Relaxed structures: CaWO4

In CaWO4, one Ca atom in 4 was replaced by Mg, Sr or Ag. All runs used one cell of 24 atoms, in which the atoms and the lattice relaxed.

CaWO4 (P2/c), relaxed in r2SCAN+D3(BJ)-ATM:
{"group": "P2/c", "cell": {"a": 5.145, "b": 5.644, "c": 5.198, "beta": 94.77}, "sites": [["Ca", "2e", 0, 0.2266, 0.75], ["O", "4g", 0.2654, 0.1102, 0.1095], ["O", "4g", 0.2863, 0.4203, 0.5086], ["W", "2f", 0.5, 0.3129, 0.25]]}

Mg substituting for Ca in CaWO4 (P2/c), 1 in 4, relaxed in r2SCAN:
24
Lattice="-4.7654 0 -5.136 5.2924 0 -5.0495 5.0289 -5.8104 0.0432" pbc="T T T"
W 2.976 -3.911 -8.891
Ca 0.482 -1.17 -8.781
O 4.16 -4.979 -8.078
O 3.921 -2.289 -7.815
O 1.821 -3.372 -7.484
O 1.667 -0.683 -6.885
Mg 5.358 -4.68 -6.323
W 2.887 -1.863 -6.312
O -1.008 -0.683 -5.846
O 4.044 -0.747 -5.558
O 3.859 -3.551 -5.327
O -1.162 -3.372 -5.248
O 1.776 -2.455 -4.869
O 6.796 -2.289 -4.83
O 6.556 -4.979 -4.568
O 1.522 -5.136 -4.462
Ca 0.177 -1.17 -3.951
W 2.712 -3.993 -3.798
O 3.902 -5.136 -3.133
O 3.648 -2.455 -2.727
O 1.565 -3.551 -2.269
O 1.38 -0.747 -2.038
W 2.537 -1.863 -1.283
Ca 5.095 -4.652 -1.23

Mg substituting for Ca in CaWO4 (P2/c), 1 in 4, relaxed in PBEsol:
24
Lattice="-4.756 0 -5.1212 5.2794 0 -5.0326 5.0177 -5.8054 0.0443" pbc="T T T"
W 2.967 -3.901 -8.862
Ca 0.478 -1.158 -8.753
O 4.159 -4.975 -8.057
O 3.91 -2.287 -7.807
O 1.819 -3.374 -7.44
O 1.655 -0.681 -6.861
Mg 5.345 -4.68 -6.302
W 2.878 -1.87 -6.294
O -1.001 -0.681 -5.831
O 4.047 -0.752 -5.545
O 3.841 -3.547 -5.323
O -1.164 -3.374 -5.252
O 1.768 -2.448 -4.84
O 6.779 -2.287 -4.796
O 6.53 -4.975 -4.546
O 1.506 -5.129 -4.442
Ca 0.177 -1.158 -3.939
W 2.705 -3.982 -3.785
O 3.905 -5.129 -3.129
O 3.642 -2.448 -2.731
O 1.569 -3.547 -2.248
O 1.364 -0.752 -2.026
W 2.532 -1.87 -1.277
Ca 5.083 -4.661 -1.225

Mg substituting for Ca in CaWO4 (P2/c), 1 in 4, relaxed in r2SCAN+D3(BJ)-ATM:
24
Lattice="-4.7478 0 -5.123 5.2883 0 -5.051 5.0181 -5.7781 0.036" pbc="T T T"
W 2.982 -3.893 -8.884
Ca 0.494 -1.171 -8.773
O 4.165 -4.961 -8.071
O 3.927 -2.278 -7.805
O 1.823 -3.349 -7.485
O 1.671 -0.668 -6.883
Mg 5.356 -4.663 -6.323
W 2.891 -1.848 -6.309
O -0.995 -0.668 -5.835
O 4.043 -0.729 -5.554
O 3.863 -3.529 -5.321
O -1.147 -3.349 -5.232
O 1.775 -2.444 -4.872
O 6.785 -2.278 -4.84
O 6.547 -4.961 -4.574
O 1.525 -5.119 -4.463
Ca 0.182 -1.171 -3.945
W 2.712 -3.975 -3.797
O 3.899 -5.119 -3.132
O 3.648 -2.444 -2.722
O 1.561 -3.529 -2.273
O 1.38 -0.729 -2.041
W 2.533 -1.848 -1.286
Ca 5.086 -4.617 -1.236

Sr substituting for Ca in CaWO4 (P2/c), 1 in 4, relaxed in r2SCAN:
24
Lattice="-4.8532 0 -5.1801 5.5789 0 -5.2672 5.2161 -5.7437 -0.0436" pbc="T T T"
W 3.243 -3.945 -9.163
Ca 0.593 -1.291 -9.215
O 4.424 -5.12 -8.545
O 4.255 -2.444 -7.954
O 2.089 -3.39 -7.736
O 1.902 -0.7 -7.365
Sr 5.67 -4.456 -6.573
W 3.031 -1.823 -6.588
O 4.214 -0.669 -5.918
O -0.995 -0.7 -5.694
O -1.182 -3.39 -5.323
O 4.061 -3.253 -5.265
O 1.84 -2.364 -5.211
O 7.085 -2.444 -5.192
O 1.726 -5.034 -4.665
O 6.915 -5.12 -4.602
W 2.88 -3.896 -3.939
Ca 0.314 -1.291 -3.844
O 4.034 -5.034 -3.214
O 3.92 -2.364 -2.668
O 1.699 -3.253 -2.614
O 1.546 -0.669 -1.961
Ca 5.307 -4.454 -1.349
W 2.729 -1.823 -1.291

Sr substituting for Ca in CaWO4 (P2/c), 1 in 4, relaxed in PBEsol:
24
Lattice="-4.8436 0 -5.1489 5.5626 0 -5.2306 5.2031 -5.7534 -0.0408" pbc="T T T"
Ca 0.585 -1.269 -9.167
W 3.231 -3.941 -9.102
O 4.431 -5.12 -8.51
O 4.237 -2.444 -7.936
O 2.097 -3.416 -7.638
O 1.871 -0.72 -7.31
Sr 5.653 -4.482 -6.528
W 3.021 -1.84 -6.544
O 4.22 -0.676 -5.902
O -0.972 -0.72 -5.665
O -1.198 -3.416 -5.336
O 4.047 -3.265 -5.267
O 7.068 -2.444 -5.12
O 1.848 -2.348 -5.13
O 1.704 -5.026 -4.622
O 6.874 -5.12 -4.546
W 2.871 -3.88 -3.913
Ca 0.314 -1.269 -3.808
O 4.039 -5.026 -3.204
O 3.894 -2.348 -2.695
O 1.695 -3.265 -2.558
O 1.522 -0.676 -1.924
Ca 5.293 -4.49 -1.338
W 2.721 -1.84 -1.281

Sr substituting for Ca in CaWO4 (P2/c), 1 in 4, relaxed in r2SCAN+D3(BJ)-ATM:
24
Lattice="-4.8258 0 -5.1725 5.5713 0 -5.2819 5.1986 -5.688 -0.0547" pbc="T T T"
W 3.252 -3.919 -9.175
Ca 0.613 -1.299 -9.213
O 4.419 -5.095 -8.539
O 4.266 -2.428 -7.938
O 2.079 -3.339 -7.781
O 1.917 -0.662 -7.382
Sr 5.664 -4.391 -6.589
W 3.033 -1.79 -6.598
O 4.207 -0.64 -5.911
O -0.985 -0.662 -5.686
O -1.147 -3.339 -5.287
O 1.828 -2.361 -5.253
O 4.068 -3.21 -5.247
O 7.063 -2.428 -5.239
O 1.733 -5.015 -4.683
O 6.91 -5.095 -4.638
W 2.879 -3.879 -3.948
Ca 0.319 -1.299 -3.855
O 4.025 -5.015 -3.212
O 1.69 -3.21 -2.648
O 3.93 -2.361 -2.643
O 1.55 -0.64 -1.984
Ca 5.292 -4.388 -1.361
W 2.724 -1.79 -1.298

Ag substituting for Ca in CaWO4 (P2/c), 1 in 4, spin-polarized, relaxed in r2SCAN:
24
Lattice="-4.852 0 -5.1189 5.4251 0 -5.0641 5.1385 -5.8844 0.0274" pbc="T T T"
W 3.071 -3.94 -8.897
Ca 0.512 -1.179 -8.817
O 4.262 -5.055 -8.118
O 4.033 -2.355 -7.835
O 1.932 -3.455 -7.465
O 1.79 -0.769 -6.986
Ag 5.497 -4.741 -6.337
W 2.986 -1.898 -6.325
O -1.073 -0.769 -5.743
O 4.151 -0.758 -5.607
O -1.216 -3.455 -5.264
O 3.897 -3.535 -5.297
O 1.836 -2.443 -4.882
O 6.961 -2.355 -4.839
O 6.732 -5.055 -4.556
O 1.58 -5.162 -4.471
Ca 0.204 -1.179 -3.912
W 2.784 -4.029 -3.805
O 3.988 -5.162 -3.139
O 3.733 -2.443 -2.728
O 1.671 -3.535 -2.313
O 1.417 -0.758 -2.003
W 2.583 -1.898 -1.285
Ca 5.21 -4.686 -1.245

Ag substituting for Ca in CaWO4 (P2/c), 1 in 4, spin-polarized, relaxed in PBEsol:
24
Lattice="-4.8302 0 -5.1096 5.3903 0 -5.045 5.1102 -5.8795 0.0323" pbc="T T T"
W 3.045 -3.926 -8.869
Ca 0.496 -1.158 -8.786
O 4.233 -5.06 -8.1
O 4.01 -2.351 -7.829
O 1.915 -3.451 -7.421
O 1.764 -0.766 -6.959
Ag 5.46 -4.77 -6.314
W 2.969 -1.907 -6.308
O -1.064 -0.766 -5.734
O 4.141 -0.76 -5.596
O -1.215 -3.451 -5.272
O 3.875 -3.533 -5.3
O 1.825 -2.438 -4.851
O 6.911 -2.351 -4.799
O 6.687 -5.06 -4.529
O 1.553 -5.151 -4.448
Ca 0.204 -1.158 -3.907
W 2.765 -4.012 -3.792
O 3.978 -5.151 -3.135
O 3.706 -2.438 -2.733
O 1.656 -3.533 -2.284
O 1.39 -0.76 -1.987
W 2.561 -1.907 -1.275
Ca 5.18 -4.696 -1.237

Ag substituting for Ca in CaWO4 (P2/c), 1 in 4, spin-polarized, relaxed in r2SCAN+D3(BJ)-ATM:
24
Lattice="-4.8355 0 -5.1064 5.4215 0 -5.0657 5.1285 -5.8484 0.0203" pbc="T T T"
W 3.077 -3.921 -8.89
Ca 0.524 -1.181 -8.811
O 4.266 -5.037 -8.114
O 4.039 -2.343 -7.826
O 1.934 -3.43 -7.465
O 1.795 -0.751 -6.987
Ag 5.495 -4.719 -6.337
W 2.989 -1.881 -6.322
O -1.063 -0.751 -5.728
O 4.15 -0.738 -5.604
O 3.903 -3.51 -5.29
O -1.202 -3.43 -5.25
O 1.834 -2.429 -4.885
O 6.95 -2.343 -4.848
O 6.724 -5.037 -4.561
O 1.583 -5.141 -4.472
Ca 0.209 -1.181 -3.905
W 2.784 -4.008 -3.804
O 3.985 -5.141 -3.137
O 3.734 -2.429 -2.723
O 1.665 -3.51 -2.319
O 1.418 -0.738 -2.005
Ca 5.202 -4.649 -1.251
W 2.579 -1.881 -1.287
